Relaxed structures from a DFT study of these cases:
- the sublimation Zn2(C10H12NO)2(Et)2(s) → Zn2(C10H12NO)2(Et)2(g) (C10H12NO has SMILES CC(C)N=c1cccccc1[O-]); molecular crystal, 1 formula unit per primitive cell
- the sublimation 1/2 Zn2(C10H12NO)2(Et)2(s) → ZnC12H17NO(g) (C10H12NO has SMILES CC(C)N=c1cccccc1[O-]); molecular crystal, 1 formula unit per primitive cell
- solid Zn2(C10H12NO)2(Et)2 (C10H12NO has SMILES CC(C)N=c1cccccc1[O-]); molecular crystal, 1 formula unit per primitive cell
- gaseous Zn2(C10H12NO)2(Et)2 (C10H12NO has SMILES CC(C)N=c1cccccc1[O-]); 1 formula unit per primitive cell
- gaseous ZnC12H17NO, the monomer of Zn2(C10H12NO)2(Et)2 (C10H12NO has SMILES CC(C)N=c1cccccc1[O-]); 1 formula unit per primitive cell

They can include metastable forms, forms that only their symmetry keeps from distorting, and reference structures, such as a clean host or a free molecule. Many lattices were held, and may come from another functional.

The crystal (ZnC12H17NO), relaxed in rev-vdW-DF2 with the lattice free:
{"group": "P-1", "cell": {"a": 8.157, "b": 8.619, "c": 9.492, "alpha": 100.15, "beta": 91.98, "gamma": 117.01}, "sites": [["C", "2i", 0.0332, 0.2709, 0.8832], ["C", "2i", 0.0386, 0.3904, 0.2873], ["C", "2i", 0.0916, 0.8041, 0.4476], ["C", "2i", 0.0937, 0.9055, 0.2224], ["C", "2i", 0.097, 0.2325, 0.5437], ["C", "2i", 0.1394, 0.6912, 0.6711], ["C", "2i", 0.2022, 0.3989, 0.343], ["C", "2i", 0.2039, 0.7759, 0.5568], ["C", "2i", 0.2235, 0.3208, 0.4559], ["C", "2i", 0.2424, 0.0319, 0.1455], ["C", "2i", 0.4398, 0.2003, 0.8039], ["C", "2i", 0.4422, 0.6939, 0.0495], ["H", "2i", 0.0102, 0.9709, 0.2643], ["H", "2i", 0.0476, 0.4554, 0.1966], ["H", "2i", 0.0508, 0.6679, 0.0691], ["H", "2i", 0.1048, 0.248, 0.9717], ["H", "2i", 0.1396, 0.3659, 0.8298], ["H", "2i", 0.1522, 0.1842, 0.6224], ["H", "2i", 0.178, 0.0645, 0.0592], ["H", "2i", 0.2491, 0.684, 0.7352], ["H", "2i", 0.3103, 0.0857, 0.8189], ["H", "2i", 0.3134, 0.5773, 0.0615], ["H", "2i", 0.3238, 0.9694, 0.0951], ["H", "2i", 0.326, 0.4691, 0.2923], ["H", "2i", 0.3384, 0.1568, 0.221], ["H", "2i", 0.3611, 0.3302, 0.4779], ["H", "2i", 0.3966, 0.2865, 0.7566], ["H", "2i", 0.4003, 0.7752, 0.9942], ["H", "2i", 0.4843, 0.3576, 0.0257], ["N", "2i", 0.1837, 0.874, 0.3428], ["O", "2i", 0.3814, 0.8371, 0.543], ["Zn", "2i", 0.4339, 0.8875, 0.3376]]}

A free molecule (24 C, 34 H, 2 N, 2 O and 2 Zn atoms), relaxed in rev-vdW-DF2:
64
pbc="F F F"
H 4.52 -2.091 4.394
H -4.52 2.091 -4.394
H 2.781 -3.68 4.3
H -2.781 3.68 -4.3
H 4.557 0.033 3.359
H -4.557 -0.033 -3.359
H 0.76 -3.585 3.264
H -0.76 3.585 -3.264
H 2.924 1.035 2.021
H -2.924 -1.035 -2.021
H -2.612 -3.895 3.425
H -2.703 -2.117 3.285
H -1.334 -2.872 4.138
H -2.785 -4.106 0.849
H -1.66 -3.17 -0.182
H -2.929 -2.332 0.751
H 2.612 3.895 -3.425
H 2.703 2.117 -3.285
H 1.334 2.872 -4.138
H 2.785 4.106 -0.849
H 1.66 3.17 0.182
H 2.929 2.332 -0.751
H -2.497 1.89 3.025
H -3.58 0.491 3.044
H -4.165 2.052 2.441
H 2.497 -1.89 -3.025
H 3.58 -0.491 -3.044
H 4.165 -2.052 -2.441
H -0.592 -3.916 1.948
H 0.592 3.916 -1.948
H -2.572 1.909 0.47
H -3.646 0.516 0.489
H 2.572 -1.909 -0.47
H 3.646 -0.516 -0.489
C 3.64 -1.81 3.812
C -3.64 1.81 -3.812
C 2.599 -2.75 3.751
C -2.599 2.75 -3.751
C 3.654 -0.566 3.204
C -3.654 0.566 -3.204
C 1.371 -2.693 3.118
C -1.371 2.693 -3.118
C 2.679 0.041 2.407
C -2.679 -0.041 -2.407
C 0.759 -1.681 2.315
C -0.759 1.681 -2.315
C 1.412 -0.388 1.987
C -1.412 0.388 -1.987
N -0.451 -1.818 1.778
N 0.451 1.818 -1.778
O 0.733 0.415 1.209
O -0.733 -0.415 -1.209
C -2.017 -2.98 3.283
C -2.212 -3.17 0.77
C 2.017 2.98 -3.283
C 2.212 3.17 -0.77
C -3.29 1.377 2.456
C 3.29 -1.377 -2.456
C -1.253 -3.029 1.953
C 1.253 3.029 -1.953
C -2.821 0.997 1.044
C 2.821 -0.997 -1.044
Zn -1.248 -0.17 0.995
Zn 1.248 0.17 -0.995

A free molecule (24 C, 34 H, 2 N, 2 O and 2 Zn atoms), relaxed in rev-vdW-DF2:
64
pbc="F F F"
H -3.414 -4.274 3.667
H 3.632 4.511 -3.307
H -4.758 -2.398 3.185
H 4.63 2.382 -3.48
H -1.103 -4.51 3.231
H 1.526 5.017 -2.362
H -4.191 -0.364 2.339
H 3.878 0.348 -2.798
H 0.356 -2.983 2.223
H -0.026 3.567 -1.388
H -3.392 3.843 1.741
H -1.857 3.398 0.951
H -2.015 3.277 2.725
H -4.626 2.201 0.194
H -4.133 0.484 0.154
H -3.066 1.724 -0.546
H 3.327 -2.968 -3.278
H 1.582 -2.595 -3.248
H 2.731 -1.408 -3.912
H 3.285 -3.404 -0.723
H 2.59 -2.16 0.362
H 1.531 -3.086 -0.736
H 2.971 1.157 2.148
H 3.571 2.8 1.831
H 2.962 1.801 0.5
H -0.617 -3.855 -2.011
H -0.903 -3.888 -0.262
H -2.243 -4.183 -1.385
H -3.762 1.516 2.448
H 3.752 -1.154 -1.604
H 1.225 3.535 1.182
H 1.253 2.927 2.833
H -2.104 -1.792 -2.208
H -2.396 -1.83 -0.473
C -2.904 -3.413 3.229
C 3.06 3.675 -2.899
C -3.693 -2.286 2.956
C 3.649 2.404 -2.993
C -1.549 -3.545 2.969
C 1.824 3.964 -2.346
C -3.347 -1.046 2.448
C 3.193 1.167 -2.576
C -0.667 -2.631 2.385
C 0.89 3.101 -1.763
C -2.085 -0.499 2.062
C 1.994 0.772 -1.905
C -0.844 -1.31 1.948
C 0.904 1.716 -1.546
N -1.924 0.773 1.705
N 1.755 -0.483 -1.533
O 0.173 -0.722 1.374
O -0.129 1.192 -0.937
C -2.547 3.139 1.772
C -3.768 1.515 0.277
C 2.589 -2.166 -3.127
C 2.524 -2.614 -0.638
C 2.79 2.069 1.555
C -1.337 -3.572 -1.225
C -3.05 1.704 1.621
C 2.728 -1.558 -1.725
C 1.373 2.619 1.78
C -1.641 -2.067 -1.243
Zn -0.049 1.344 1.353
Zn -0.109 -0.877 -0.97

A free molecule (12 C, 17 H, 1 N, 1 O and 1 Zn atoms), relaxed in rev-vdW-DF2:
32
pbc="F F F"
H 3.737 -3.866 -1.345
H 3.796 -3.681 1.011
H 2.405 -2.613 -2.829
H 2.574 -2.251 2.397
H 0.915 -0.947 -2.414
H -3.45 0.962 2.423
H -3.221 2.307 1.295
H -3.613 2.634 2.991
H -2.1 0.481 -2.86
H -2.46 0.117 -1.15
H -1.429 -0.986 -2.095
H -1.217 2.797 -2.16
H 0.055 2.922 -0.915
H -1.599 2.429 -0.459
H -1.376 1.693 3.719
H -1.148 3.037 2.603
H 0.301 0.864 -2.29
O 0.923 -0.526 2.057
C 3.087 -3.113 -0.895
C 3.115 -3 0.491
C 2.298 -2.36 -1.769
C 2.393 -2.149 1.323
C 1.392 -1.339 -1.514
C 1.441 -1.145 1.048
C 0.981 -0.718 -0.304
N 0.121 0.306 -0.264
Zn -0.404 0.874 1.552
C -3.026 1.975 2.328
C -1.681 0.072 -1.928
C -0.823 2.343 -1.238
C -1.529 2.003 2.671
C -0.455 0.88 -1.482

A free molecule (12 C, 17 H, 1 N, 1 O and 1 Zn atoms), relaxed in rev-vdW-DF2:
32
pbc="F F F"
H 2.228 3.721 -3.453
H -0.116 3.934 -3.677
H 3.384 2.185 -2.093
H -1.804 2.71 -2.622
H 2.593 0.558 -0.716
H -2.71 -0.71 3.275
H -1.882 -2.249 2.986
H -3.626 -2.228 3.295
H 2.118 0.566 1.605
H 2.586 -1.033 2.248
H 0.938 -0.404 2.521
H 1.572 -3.165 1.208
H 0.415 -3.026 -0.143
H -0.065 -2.529 1.503
H -4.029 -1.014 1.11
H -3.207 -2.544 0.821
H 2.128 -1.224 -0.198
O -1.874 0.895 -1.034
C 1.614 3.029 -2.873
C 0.234 3.15 -2.998
C 2.292 2.111 -2.067
C -0.778 2.423 -2.375
C 1.808 1.114 -1.231
C -0.741 1.355 -1.455
C 0.485 0.692 -0.927
N 0.215 -0.339 -0.118
Zn -1.701 -0.605 0.271
C -2.81 -1.69 2.781
C 1.764 -0.458 1.794
C 0.768 -2.546 0.782
C -3.078 -1.547 1.275
C 1.277 -1.132 0.504
